Relaxed surfaces of Ti4BN2 (Cmcm)

Miller indices refer to the conventional cell with roughly a = 3.1 Å, b = 9.9 Å, c = 10.2 Å. A slab's termination, or an adsorbate's site, needn't be the most stable one. Unless it was free, the lattice is the bulk crystal's, which may come from another functional.

A (133) slab (12 B, 24 N and 48 Ti atoms), relaxed in r2SCAN with the first 33 atoms held:
84
Lattice="6.7297 0 0 -0.5219 12.2189 0 0 0 26.3133" pbc="T T F"
Ti -0.113 11.568 10.974
N 0.472 3.197 11.088
B 2.341 0.653 11.487
Ti 4.567 0.661 11.474
Ti 5.182 3.622 11.616
B 1.294 6.592 11.746
Ti 5.797 6.583 11.759
N 3.163 4.048 12.144
Ti 3.226 7.896 12.258
N 5.232 8.464 12.369
Ti 0.408 1.641 12.479
Ti 1.157 4.376 12.622
Ti 0.522 9.118 12.551
N 2.541 9.771 12.732
Ti 4.547 10.34 12.843
N 5.132 1.969 12.957
Ti 1.976 11.652 13.343
B -0.25 11.644 13.356
Ti 3.113 2.394 13.485
Ti 3.728 5.355 13.628
B 5.954 5.364 13.615
N 1.094 2.82 14.013
Ti 1.157 6.667 14.128
N 3.163 7.236 14.239
Ti 5.069 0.413 14.349
Ti 5.182 7.89 14.42
Ti 5.818 3.148 14.491
N 0.472 8.543 14.601
Ti 2.478 9.112 14.712
N 3.063 0.74 14.827
Ti -0.093 10.424 15.212
B 4.411 10.416 15.225
Ti 1.044 1.166 15.354
N 4.318 5.597 7.54
Ti 3.332 9.176 8.08
Ti 2.528 6.116 8.178
B 5.388 9.475 8.164
N 0.586 6.454 8.517
N 2.651 10.983 8.523
Ti 0.612 10.395 8.612
Ti 4.374 4.1 8.735
Ti 5.365 6.788 8.654
N 0.492 0.029 8.941
Ti 4.668 11.528 8.925
Ti 2.506 0.546 9.179
N 2.503 4.479 9.263
B 4.431 1.912 9.593
Ti 6.639 1.839 9.661
B 3.381 7.779 9.778
Ti 0.546 4.95 9.868
Ti 1.126 7.836 9.872
N 5.212 5.265 10.192
Ti 5.279 9.099 10.372
N 0.574 9.713 10.516
Ti 2.479 2.883 10.591
Ti 2.583 10.378 10.702
Ti 3.264 5.638 10.815
N 4.615 10.988 10.868
Ti 1.649 4.116 15.511
B 3.882 4.166 15.51
N 5.769 1.598 15.929
Ti 5.805 5.448 15.948
N 1.091 6.004 16.087
Ti 2.491 11.365 16.239
Ti 3.099 6.692 16.268
Ti 3.758 1.931 16.359
N 5.117 7.325 16.444
Ti 0.408 7.884 16.556
N 0.542 11.726 16.836
B 2.315 9.048 16.998
Ti 4.538 9.179 17.057
Ti 5.142 12.114 17.163
Ti 6.353 2.986 17.315
B 1.828 2.857 17.372
N 3.708 0.331 17.654
Ti 3.747 4.288 17.793
N 5.751 4.804 18.023
Ti 1.034 5.553 18.054
Ti 0.372 10.03 18.077
Ti 1.898 0.806 18.152
N 3.062 6.069 18.436
Ti 5.106 6.683 18.35
B 0.341 7.644 18.804
Ti 2.424 7.907 18.84
